Relaxed surfaces of ScAlZr2N2 (P63/mmc)

Miller indices refer to the conventional cell with roughly a = 3.2 Å, c = 19.5 Å. A slab's termination, or an adsorbate's site, needn't be the most stable one. Unless it was free, the lattice is the bulk crystal's, which may come from another functional.

A (10-10) slab (8 Al, 16 N, 8 Sc and 16 Zr atoms), relaxed in r2SCAN:
48
Lattice="3.2349 0 0 0 19.4966 0 0 0 29.0077" pbc="T T F"
Al 0 4.874 8.176
Zr 1.617 2.44 8.612
Zr 1.617 7.308 8.612
N 0 1.209 9.37
N 0 8.539 9.37
Sc 1.617 0.007 10.43
Sc 1.617 9.741 10.43
Al 1.617 4.874 10.501
Zr 0 2.581 11.27
Zr 0 7.168 11.27
N 0 11.112 11.283
N 0 18.133 11.283
N 1.617 1.259 12.183
N 1.617 8.49 12.183
Zr 1.617 12.266 12.182
Zr 1.617 16.979 12.182
Sc 0 0.022 13.14
Al 0 4.874 13.12
Sc 0 9.726 13.14
Al 0 14.622 13.195
Zr 1.617 2.557 14.016
Zr 1.617 7.192 14.016
N 1.617 11.069 14.007
N 1.617 18.176 14.007
N 0 1.321 15.001
N 0 8.428 15.001
Zr 0 12.305 14.991
Zr 0 16.94 14.991
Al 1.617 4.874 15.812
Sc 1.617 9.771 15.868
Al 1.617 14.622 15.888
Sc 1.617 19.474 15.868
Zr 0 2.518 16.826
Zr 0 7.231 16.826
N 0 11.007 16.825
N 0 18.238 16.825
N 1.617 1.363 17.724
N 1.617 8.385 17.724
Zr 1.617 12.329 17.738
Zr 1.617 16.916 17.738
Al 0 14.622 18.506
Sc 0 9.755 18.578
Sc 0 19.49 18.578
N 1.617 10.957 19.638
N 1.617 18.288 19.638
Zr 0 12.189 20.395
Zr 0 17.056 20.395
Al 1.617 14.622 20.832

A (10-11) slab (8 Al, 16 N, 8 Sc and 16 Zr atoms), relaxed in r2SCAN with the first 24 atoms held:
48
Lattice="3.2349 0 0 1.6175 19.6969 0 0 0 28.9958" pbc="T T F"
N 3.235 10.417 12.077
Sc 1.617 18.9 12.353
N 1.617 7.686 12.628
Al 3.235 4.028 13.046
N 3.235 17.468 13.091
Zr 1.617 11.501 13.177
Zr 1.617 1.586 13.639
Sc 3.235 8.852 13.739
Zr 1.617 16.118 13.84
Zr 1.617 6.203 14.302
N 3.235 0.236 14.388
Al 3.235 13.677 14.433
N 1.617 10.018 14.85
Sc 3.235 18.501 15.126
N 3.235 7.288 15.401
Al 1.617 3.629 15.819
Zr 3.235 11.103 15.95
N 1.617 17.07 15.864
Zr 3.235 1.188 16.412
Sc 1.617 8.454 16.512
Zr 3.235 15.72 16.613
Zr 3.235 5.805 17.075
Al 1.617 13.278 17.206
N 3.235 19.535 17.161
Al 3.235 4.721 8.116
Zr 1.617 2.256 8.243
N 3.235 0.933 8.821
Zr 1.617 7.059 8.929
Sc 3.235 19.287 9.692
N 3.235 8.151 9.849
N 1.617 17.813 10.342
Al 1.617 4.392 10.427
Zr 3.235 2.014 10.902
Sc 1.617 9.231 11.077
Zr 3.235 16.551 11.078
N 1.617 0.58 11.614
Zr 3.235 6.538 11.552
Al 1.617 14.141 11.834
N 3.235 9.557 17.602
Sc 1.617 18.111 17.801
N 1.617 6.84 18.139
Zr 1.617 10.726 18.705
N 3.235 16.757 18.696
Sc 3.235 8.052 19.165
Zr 1.617 15.437 19.278
Al 3.235 12.996 19.713
N 1.617 9.106 20.428
Zr 3.235 10.236 21.214

A (20-21) slab (16 Al, 32 N, 16 Sc and 32 Zr atoms), relaxed in r2SCAN with the first 54 atoms held:
96
Lattice="3.2349 0 0 1.6175 39.0937 0 0 0 29.9689" pbc="T T F"
N 1.617 0.974 11.902
Sc 1.617 28.969 12.041
N 3.235 17.87 12.18
N 1.617 8.08 12.412
Al 1.617 33.831 12.39
Zr 3.235 21.714 12.456
Zr 1.617 11.924 12.689
Sc 1.617 38.692 12.739
Zr 3.235 26.367 12.79
Zr 1.617 16.577 13.023
Al 3.235 4.46 13.089
N 3.235 30.211 13.066
N 1.617 20.421 13.299
Sc 3.235 9.322 13.438
N 3.235 37.316 13.577
Al 3.235 14.183 13.787
N 1.617 27.526 13.81
Zr 1.617 2.067 13.853
Sc 3.235 19.045 14.137
Zr 1.617 31.37 14.086
Zr 1.617 6.72 14.187
Zr 1.617 36.023 14.42
N 1.617 10.564 14.463
Al 3.235 23.907 14.486
N 3.235 0.773 14.696
Sc 3.235 28.768 14.835
N 1.617 17.669 14.974
N 3.235 7.879 15.207
Al 3.235 33.63 15.184
Zr 1.617 21.513 15.25
Zr 3.235 11.723 15.483
Sc 3.235 38.491 15.534
Zr 1.617 26.166 15.584
Zr 3.235 16.376 15.817
Al 1.617 4.259 15.883
N 1.617 30.01 15.861
N 3.235 20.22 16.093
Sc 1.617 9.121 16.232
N 1.617 37.116 16.371
Zr 3.235 1.866 16.647
Al 1.617 13.983 16.582
N 3.235 27.326 16.604
Sc 1.617 18.844 16.931
Zr 3.235 31.17 16.88
Zr 3.235 6.519 16.982
Zr 3.235 35.822 17.214
N 3.235 10.363 17.258
Al 1.617 23.706 17.28
N 1.617 0.573 17.491
Sc 1.617 28.567 17.629
N 3.235 17.468 17.768
N 1.617 7.678 18.001
Zr 3.235 21.313 18.045
Al 1.617 33.429 17.979
Al 3.235 4.829 8.105
Zr 1.617 2.375 8.414
Zr 1.617 7.212 8.765
N 3.235 1.097 9.093
Al 3.235 24.243 9.504
N 3.235 8.379 9.62
Zr 1.617 21.791 9.793
Zr 1.617 26.623 10.125
Sc 3.235 38.919 10.06
Al 1.617 4.655 10.427
N 3.235 20.521 10.458
Sc 1.617 9.5 10.765
N 1.617 37.488 10.812
N 3.235 27.819 10.948
Zr 3.235 2.327 11.087
Zr 3.235 6.864 11.411
Sc 1.617 19.235 11.448
Zr 3.235 36.27 11.621
N 3.235 10.811 11.712
Al 1.617 24.094 11.845
Sc 1.617 38.293 18.23
Zr 1.617 11.588 18.256
Zr 3.235 25.984 18.379
Zr 1.617 16.121 18.586
N 3.235 29.748 18.636
Sc 3.235 8.948 18.911
N 1.617 20.07 18.852
Al 3.235 13.796 19.246
N 3.235 37.006 19.217
N 1.617 27.085 19.368
Sc 3.235 18.639 19.602
Zr 1.617 30.994 19.653
Zr 1.617 35.73 19.892
N 1.617 10.095 20.065
Sc 3.235 28.365 20.307
Al 3.235 33.328 20.5
N 1.617 17.366 20.574
Zr 3.235 11.251 20.909
Zr 3.235 16.09 21.255
N 1.617 29.507 21.491
Al 1.617 13.638 21.569
Zr 3.235 30.689 22.193

A (10-12) slab (8 Al, 16 N, 8 Sc and 16 Zr atoms), relaxed in r2SCAN:
48
Lattice="3.2349 0 0 0 20.2858 0 0 0 28.0719" pbc="T T F"
Zr 1.617 6.479 7.789
N 0 7.501 8.697
Zr 0 1.25 9.032
Al 1.617 3.672 8.963
N 1.617 20.135 9.436
Sc 1.617 8.393 10.072
Sc 0 18.709 10.107
Zr 0 5.74 10.272
N 1.617 17.148 10.558
Zr 0 15.82 11.118
N 0 9.446 11.22
Al 0 3.074 11.408
N 1.617 6.751 11.499
Al 1.617 13.305 11.536
Zr 1.617 0.646 11.642
N 0 19.425 12.143
Zr 1.617 10.444 12.298
Sc 0 7.734 12.709
Sc 1.617 17.972 12.719
Zr 1.617 5.024 12.972
N 0 16.457 13.202
Zr 1.617 15.023 13.826
N 1.617 8.855 13.88
Al 0 12.519 13.924
Al 1.617 2.35 14.147
N 0 6.014 14.192
Zr 0 20.132 14.246
N 1.617 18.698 14.869
Zr 0 9.845 15.1
Sc 1.617 7.135 15.363
Sc 0 17.183 15.353
Zr 0 4.425 15.773
N 1.617 15.73 15.929
Zr 0 14.223 16.43
Al 0 1.564 16.536
N 0 8.118 16.573
Al 1.617 11.795 16.664
N 1.617 5.423 16.852
Zr 1.617 19.335 16.954
N 0 18.006 17.514
Zr 1.617 9.129 17.8
Sc 0 6.476 18
Sc 1.617 16.446 17.965
N 0 15.02 18.636
Zr 1.617 13.62 19.04
Al 0 11.197 19.108
N 1.617 7.368 19.375
Zr 0 8.39 20.283
